Relaxed structures from a DFT study of HNMe2 adsorbed on a free sheet of graphene

They can include metastable forms and reference structures, such as a clean host or a free molecule. Learned potentials proposed many of the starting structures, and made any amorphous part.

A slab (C52H7N), relaxed in r2SCAN+rVV10 with the first atom held:
60
Lattice="12.2736 0 0 -6.1368 10.6293 0 0 0 21" pbc="T T F"
C 0 0 5.001
C 2.455 0 5.004
C 4.91 0 5.005
C 7.365 0 5.003
C 9.819 0 5.001
C 0 1.417 4.987
C 2.456 1.417 4.997
C 4.91 1.417 5.002
C 7.365 1.418 5.001
C 9.819 1.418 4.995
C -1.227 2.126 4.983
C 1.228 2.126 4.986
C 3.683 2.126 4.998
C 6.137 2.126 5.001
C 8.592 2.126 4.996
C -1.227 3.543 4.979
C 1.228 3.544 4.982
C 3.683 3.543 4.996
C 6.137 3.543 5
C 8.592 3.543 4.993
C -2.454 4.252 4.987
C 0 4.253 4.98
C 2.456 4.252 4.991
C 4.91 4.252 4.999
C 7.365 4.252 4.998
C -2.454 5.669 4.995
C 0.001 5.67 4.99
C 2.455 5.669 4.995
C 4.91 5.669 5.001
C 7.365 5.669 5.001
C -3.682 6.378 5.002
C -1.227 6.378 4.996
C 1.228 6.378 4.995
C 3.683 6.378 5
C 6.137 6.378 5.004
C -3.682 7.795 5.006
C -1.227 7.795 5.002
C 1.228 7.795 5.001
C 3.683 7.795 5.003
C 6.137 7.795 5.006
C -4.909 8.504 5.008
C -2.454 8.504 5.006
C 0 8.504 5.003
C 2.455 8.504 5.003
C 4.91 8.504 5.006
C -4.909 9.921 5.006
C -2.454 9.921 5.006
C 0.001 9.921 5.005
C 2.455 9.921 5.003
C 4.91 9.921 5.003
H 0.261 3.01 7.369
H 11.28 0.886 7.772
H 10.067 3.017 7.763
H 0.735 0.888 8.196
H -1.324 4.505 8.186
N -0.134 2.788 8.274
C -0.229 1.348 8.421
C -1.421 3.442 8.414
H -1.766 3.35 9.447
H -0.485 1.103 9.455

A slab (C52H7N), relaxed in r2SCAN+rVV10 with the first atom held:
60
Lattice="12.2736 0 0 -6.1368 10.6293 0 0 0 21" pbc="T T F"
C 0 0 5.001
C 2.455 0 4.997
C 4.909 0 4.994
C 7.364 0 4.994
C 9.819 0 4.998
C 0 1.417 5
C 2.455 1.417 4.994
C 4.909 1.417 4.987
C 7.364 1.417 4.987
C 9.819 1.417 4.995
C -1.228 2.126 4.998
C 1.227 2.126 4.997
C 3.682 2.126 4.986
C 6.137 2.126 4.982
C 8.591 2.126 4.987
C -1.227 3.543 4.997
C 1.227 3.543 4.996
C 3.682 3.543 4.98
C 6.137 3.543 4.971
C 8.592 3.543 4.982
C -2.455 4.252 4.991
C 0 4.252 4.998
C 2.455 4.252 4.989
C 4.909 4.252 4.971
C 7.364 4.252 4.972
C -2.455 5.669 4.993
C 0 5.669 4.998
C 2.454 5.669 4.991
C 4.909 5.669 4.976
C 7.365 5.669 4.977
C -3.682 6.378 4.988
C -1.227 6.378 4.997
C 1.227 6.378 4.997
C 3.681 6.378 4.987
C 6.137 6.378 4.978
C -3.682 7.795 4.993
C -1.227 7.795 4.998
C 1.227 7.795 4.998
C 3.682 7.795 4.993
C 6.137 7.795 4.989
C -4.91 8.504 4.994
C -2.455 8.504 4.997
C 0 8.504 4.999
C 2.455 8.504 4.997
C 4.909 8.504 4.994
C -4.909 9.921 4.999
C -2.455 9.921 4.996
C 0 9.921 4.996
C 2.455 9.921 4.997
C 4.909 9.921 4.999
H 6.124 5.178 7.374
H 4.888 3.038 7.724
H 7.34 3.029 7.733
H 4.036 4.533 8.182
H 8.199 4.517 8.2
N 6.118 4.71 8.271
C 4.91 3.915 8.395
C 7.319 3.905 8.404
H 4.821 3.547 9.42
H 7.396 3.536 9.43

A slab (C52H7N), relaxed in r2SCAN+rVV10 with the first atom held:
60
Lattice="12.2736 0 0 -6.1368 10.6293 0 0 0 21" pbc="T T F"
C 0 0 5.001
C 2.455 0 5.003
C 4.909 0 5.01
C 7.364 0 5.013
C 9.819 0 5.008
C 0 1.417 4.992
C 2.455 1.417 4.993
C 4.909 1.417 5.008
C 7.364 1.417 5.012
C 9.819 1.417 5.006
C -1.227 2.126 4.997
C 1.227 2.126 4.983
C 3.682 2.126 4.998
C 6.137 2.126 5.011
C 8.592 2.126 5.01
C -1.227 3.543 4.996
C 1.228 3.543 4.981
C 3.682 3.543 4.995
C 6.137 3.543 5.011
C 8.592 3.543 5.01
C -2.455 4.252 5.005
C 0 4.251 4.989
C 2.455 4.251 4.986
C 4.909 4.251 5.006
C 7.364 4.252 5.012
C -2.455 5.669 5.008
C 0 5.669 4.997
C 2.455 5.668 4.996
C 4.909 5.669 5.009
C 7.364 5.669 5.013
C -3.682 6.377 5.012
C -1.227 6.377 5.006
C 1.227 6.377 4.999
C 3.682 6.377 5.006
C 6.137 6.377 5.013
C -3.682 7.795 5.012
C -1.227 7.794 5.01
C 1.227 7.794 5.008
C 3.682 7.794 5.01
C 6.137 7.795 5.012
C -4.91 8.503 5.011
C -2.455 8.503 5.012
C 0 8.503 5.011
C 2.455 8.503 5.01
C 4.909 8.503 5.011
C -4.909 9.92 5.005
C -2.455 9.92 5.009
C 0 9.92 5.012
C 2.455 9.92 5.012
C 4.909 9.92 5.008
H -0.04 2.815 7.73
H 1.204 5.011 7.733
H 1.498 1.962 7.94
H 2.728 4.133 7.947
C 0.68 2.473 8.479
C 1.867 4.569 8.483
H 0.178 1.745 9.117
H 2.229 5.374 9.124
N 1.118 3.607 9.271
H 1.69 3.282 10.04
